Relaxed point defects in NdIO5 (C2/c)

Each is one defect in a periodic cell, named by the atoms that it adds and removes. Nearby atoms may have rearranged, and its site needn't be the most stable one. Unless it was free, the lattice is the bulk crystal's, which may come from another functional.

One O vacancy (I10Nd10O49, charge +2), loosely relaxed in r2SCAN:
69
Lattice="3.291 6.5527 -6.9524 -4.5342 9.8291 -0.0112 5.7774 6.5527 6.9747" pbc="T T T"
Nd 2.364 9.483 -5.217
O 2.598 6.99 -5.136
O 4.532 9.797 -4.49
O 0.111 13.061 -4.478
O 1.773 4.658 -3.654
O 1.758 11.225 -3.672
O 1.692 17.797 -3.7
I 1.64 6.513 -3.5
I 6.034 9.817 -3.497
I 1.59 13.079 -3.451
O 1.467 8.368 -3.277
O 1.475 14.936 -3.301
O 3.181 13.116 -2.611
O 3.145 6.55 -2.511
O -1.28 9.876 -2.505
O 5.018 9.319 -1.873
O 5.059 15.877 -1.879
Nd 0.769 3.448 -1.77
O 0.591 12.606 -1.844
O 0.582 6.011 -1.732
Nd 0.868 10.111 -1.726
Nd 5.326 13.361 -1.713
Nd 0.793 16.633 -1.708
O 7.374 13.119 -0.661
O -1.753 13.209 -0.618
O 2.815 16.549 -0.572
O 2.77 9.817 -0.509
O -0.162 8.221 -0.401
O 0.111 1.807 -0.2
O 4.604 11.638 -0.226
O 0.14 14.922 -0.183
O 4.761 18.225 -0.218
I 4.504 9.801 0.028
I -0.061 13.089 0.018
I 4.527 16.375 -0.02
I 0.244 6.521 0.099
O -0.403 4.829 0.19
O -0.221 11.239 0.17
O 4.322 14.54 0.2
O 4.398 21.044 0.176
O 4.408 7.957 0.251
O 6.245 16.229 0.525
O -2.871 9.712 0.629
O 6.228 9.759 0.573
O 1.895 6.497 0.67
O 1.628 12.965 0.656
O -0.635 7.042 1.724
Nd -0.87 9.597 1.74
Nd 3.675 12.814 1.719
Nd 3.689 19.358 1.71
Nd 3.907 6.255 1.862
O 3.943 10.298 1.878
O -0.674 13.558 1.861
O 4.014 16.853 1.868
O 1.337 9.731 2.478
O 1.48 16.269 2.521
O 5.816 13.012 2.653
O 3.061 7.954 3.305
O 3.132 14.486 3.364
I 2.853 9.806 3.474
I 2.99 16.349 3.504
O 2.639 5.113 3.651
O 2.657 11.666 3.667
O 2.758 18.199 3.68
O -0.259 13.119 4.425
O 4.368 9.889 4.464
Nd 1.789 13.354 5.089
O 1.895 15.871 5.111
I 1.233 16.339 6.932

One O vacancy (I10Nd10O49, charge -2), loosely relaxed in r2SCAN:
69
Lattice="3.291 6.5527 -6.9524 -4.5342 9.8291 -0.0112 5.7774 6.5527 6.9747" pbc="T T T"
I 3.212 6.561 -6.777
Nd 2.464 9.615 -5.222
O 0.038 13.032 -4.275
O 4.553 9.71 -4.248
O 1.862 11.306 -3.697
O 1.821 17.803 -3.679
O 1.799 4.598 -3.594
I 1.723 6.549 -3.641
I 1.669 13.147 -3.501
O 1.484 8.486 -3.315
O 1.454 14.984 -3.292
O -1.256 9.921 -2.735
O 3.275 13.241 -2.676
O 3.241 6.644 -2.524
Nd 0.822 10.079 -1.795
O 0.833 12.616 -1.759
Nd 0.807 3.555 -1.724
O 0.833 6.037 -1.668
O 5.364 9.329 -1.724
Nd 5.402 13.373 -1.717
O 5.34 15.862 -1.733
Nd 0.777 16.656 -1.744
O 7.471 13.189 -0.918
O -1.618 6.671 -0.764
O 2.914 9.943 -0.781
O -1.607 13.195 -0.786
O 2.896 16.452 -0.776
O 0.165 1.919 -0.153
O 0.226 8.41 -0.206
O 4.729 11.676 -0.174
O 0.197 14.949 -0.184
O 4.728 18.2 -0.199
I 0.042 6.562 -0.044
I 4.53 9.837 0.018
I 0.021 13.103 -0.015
I 4.515 16.374 0.026
O 4.381 20.98 0.134
O -0.2 4.737 0.25
O 4.34 7.999 0.221
O -0.147 11.268 0.181
O 4.357 14.524 0.211
O -2.788 9.705 0.601
O 6.153 9.738 0.804
O 1.639 13.021 0.783
O 6.158 16.258 0.791
O 1.621 6.472 0.851
O -0.812 7.091 1.744
Nd -0.848 9.563 1.682
O -0.826 13.599 1.737
O 3.72 16.887 1.742
Nd 3.714 6.277 1.751
O 3.704 10.331 1.751
Nd 3.743 12.837 1.792
Nd 3.716 19.391 1.762
O 1.271 16.299 2.628
O 1.252 9.738 2.692
O 5.674 12.975 2.888
O 3.055 7.983 3.27
O 3.053 14.534 3.258
I 2.867 9.825 3.494
I -1.64 13.092 3.47
I 2.852 16.371 3.527
O 2.69 5.104 3.67
O 2.685 11.662 3.696
O 2.69 18.215 3.688
O -0.016 13.183 4.249
O 4.489 9.905 4.282
Nd 2.087 13.417 5.243
O 2.059 15.873 5.157

One O vacancy (I10Nd10O49, charge -1, atomic moments summing to 0.9 μB), loosely relaxed in r2SCAN:
69
Lattice="3.291 6.5527 -6.9524 -4.5342 9.8291 -0.0112 5.7774 6.5527 6.9747" pbc="T T T"
I 3.213 6.547 -6.792
Nd 2.478 9.654 -5.225
O 4.558 9.72 -4.251
O 0.026 13.037 -4.285
O 1.847 11.307 -3.7
O 1.835 17.814 -3.678
O 1.795 4.62 -3.616
I 1.714 6.542 -3.619
I 1.654 13.151 -3.51
O 1.504 8.448 -3.346
O 1.456 14.986 -3.301
O -1.266 9.904 -2.695
O 3.262 13.238 -2.686
O 3.289 6.638 -2.637
Nd 0.83 10.091 -1.793
O 0.819 12.619 -1.767
Nd 0.813 3.541 -1.727
O 0.852 6.053 -1.718
O 5.37 9.333 -1.725
Nd 5.361 13.371 -1.725
O 5.348 15.865 -1.723
Nd 0.821 16.663 -1.738
O -1.605 6.679 -0.797
O 2.912 9.933 -0.79
O -1.623 13.188 -0.786
O 7.423 13.184 -0.812
O 2.907 16.462 -0.761
O 0.225 8.419 -0.214
O 4.716 11.673 -0.174
O 0.18 14.952 -0.203
O 4.735 18.2 -0.176
O 0.148 1.887 -0.133
I 0.043 6.574 -0.057
I 4.527 9.833 0.015
I 0.01 13.108 -0.021
I 4.527 16.368 0.039
O -0.187 4.741 0.204
O 4.339 7.993 0.206
O -0.15 11.266 0.171
O 4.351 14.523 0.214
O 4.363 21.005 0.172
O -2.845 9.715 0.707
O 1.628 6.474 0.815
O 6.149 9.733 0.806
O 1.631 13.03 0.772
O 6.168 16.253 0.801
Nd 3.718 6.282 1.749
O -0.814 7.087 1.729
Nd -0.817 9.571 1.701
O -0.823 13.605 1.733
O 3.699 10.327 1.752
Nd 3.708 12.831 1.773
O 3.728 16.869 1.764
Nd 3.702 19.364 1.764
O 1.259 9.732 2.704
O 1.272 16.289 2.659
O 5.73 13.001 2.777
O 3.064 7.978 3.287
O 3.052 14.522 3.295
I 2.878 9.821 3.501
I -1.635 13.102 3.47
I 2.855 16.36 3.543
O 2.697 5.115 3.673
O 2.695 11.661 3.698
O 2.696 18.206 3.703
O 4.503 9.908 4.283
O -0.012 13.198 4.252
O 2.038 15.874 5.204
Nd 2.074 13.395 5.251

One O vacancy (I10Nd10O49, charge +1, atomic moments summing to 0.8 μB), loosely relaxed in r2SCAN:
69
Lattice="3.291 6.5527 -6.9524 -4.5342 9.8291 -0.0112 5.7774 6.5527 6.9747" pbc="T T T"
O 2.546 7.036 -5.193
Nd 2.56 9.588 -5.193
O 4.634 9.74 -4.29
O -0.015 13.01 -4.323
O 1.815 4.667 -3.674
O 1.823 11.294 -3.664
O 1.848 17.805 -3.647
I 1.542 6.543 -3.523
I 1.579 13.134 -3.488
O 1.328 14.991 -3.297
O 1.58 8.422 -3.233
O -1.301 9.835 -2.632
O 3.171 13.292 -2.638
O 0.671 12.62 -1.798
Nd 0.779 3.518 -1.737
O 0.957 6.063 -1.659
O 5.351 9.311 -1.744
Nd 0.788 10.129 -1.729
Nd 5.32 13.362 -1.741
O 5.404 15.867 -1.693
Nd 1.069 16.664 -1.628
O -1.558 6.657 -0.841
O 2.896 9.936 -0.837
O -1.721 13.159 -0.691
O 7.381 13.18 -0.717
O 2.992 16.444 -0.691
O 0.047 14.987 -0.293
O 0.139 1.834 -0.225
O 0.217 8.407 -0.164
O 4.706 11.657 -0.182
O 4.794 18.193 -0.174
I 0.02 6.567 0.036
I 4.497 9.817 -0.014
I -0.047 13.136 -0.027
O 4.299 7.962 0.127
I 4.649 16.36 0.062
O -0.178 4.723 0.207
O -0.142 11.295 0.226
O 4.348 21.079 0.183
O 4.437 14.529 0.25
O 1.636 13.141 0.628
O -2.899 9.739 0.668
O 6.104 9.682 0.807
O 6.268 16.267 0.83
O 1.6 6.468 0.898
O -0.873 7.086 1.741
Nd -0.856 9.577 1.72
O 3.62 10.308 1.704
Nd 3.601 12.819 1.693
Nd 3.691 19.359 1.704
Nd 3.721 6.299 1.757
O -0.713 13.627 1.779
O 3.839 16.872 1.789
O 1.327 16.339 2.566
O 5.706 13.057 2.733
O 1.214 9.691 2.76
O 3.078 7.98 3.306
O 3.032 14.521 3.26
I 2.866 9.821 3.479
I -1.598 13.108 3.492
I 2.894 16.369 3.469
O 2.663 11.666 3.649
O 2.742 5.116 3.704
O 2.747 18.213 3.685
O 4.511 9.96 4.214
O -0.001 13.171 4.323
O 1.947 15.871 5.142
Nd 2.116 13.367 5.232
I 5.753 6.541 6.933

One O vacancy (I10Nd10O49), loosely relaxed in r2SCAN:
69
Lattice="3.291 6.5527 -6.9524 -4.5342 9.8291 -0.0112 5.7774 6.5527 6.9747" pbc="T T T"
O 2.543 7.039 -5.282
Nd 2.517 9.561 -5.198
O 4.609 9.72 -4.29
O -0.01 12.986 -4.28
O 1.728 4.589 -3.672
O 1.876 11.316 -3.66
O 1.836 17.799 -3.655
I 1.674 6.543 -3.465
I 1.604 13.141 -3.483
O 1.536 8.496 -3.295
O 1.313 14.996 -3.294
O -1.295 9.884 -2.682
O 3.196 13.34 -2.638
O 5.331 9.308 -1.753
Nd 0.798 10.086 -1.779
O 0.759 12.607 -1.76
Nd 0.797 3.546 -1.741
Nd 5.335 13.37 -1.737
O 5.38 15.869 -1.704
O 0.88 6.065 -1.608
Nd 1.031 16.664 -1.644
O -1.619 6.651 -0.77
O 2.89 9.943 -0.809
O 7.42 13.203 -0.808
O -1.658 13.172 -0.74
O 2.967 16.429 -0.734
O 0.106 14.975 -0.261
O 0.183 1.841 -0.249
O 0.194 8.398 -0.173
O 4.725 11.655 -0.182
O 4.743 18.203 -0.199
I 0.003 6.552 0.033
I 4.499 9.814 -0.011
I -0.006 13.116 -0.015
I 4.612 16.377 0.049
O 4.285 7.958 0.13
O -0.197 4.717 0.245
O -0.138 11.285 0.23
O 4.421 14.539 0.247
O 4.33 21.092 0.174
O -2.885 9.72 0.659
O 1.653 13.108 0.716
O 6.117 9.656 0.772
O 6.23 16.302 0.816
O 1.582 6.477 0.918
Nd -0.855 9.572 1.707
O 3.667 10.313 1.726
Nd 3.706 12.829 1.745
Nd 3.698 6.29 1.751
O -0.872 7.102 1.763
O -0.759 13.624 1.763
O 3.772 16.883 1.753
Nd 3.675 19.403 1.753
O 1.297 16.277 2.588
O 1.229 9.726 2.743
O 5.822 13.065 2.764
O 3.063 7.983 3.291
O 3.064 14.517 3.271
I 2.871 9.825 3.487
I -1.618 13.102 3.477
I 2.875 16.363 3.47
O 2.711 5.11 3.697
O 2.694 11.674 3.663
O 2.686 18.194 3.677
O 4.5 9.934 4.253
O -0.016 13.173 4.298
O 1.997 15.854 5.148
Nd 2.099 13.372 5.239
I 5.759 6.558 6.932
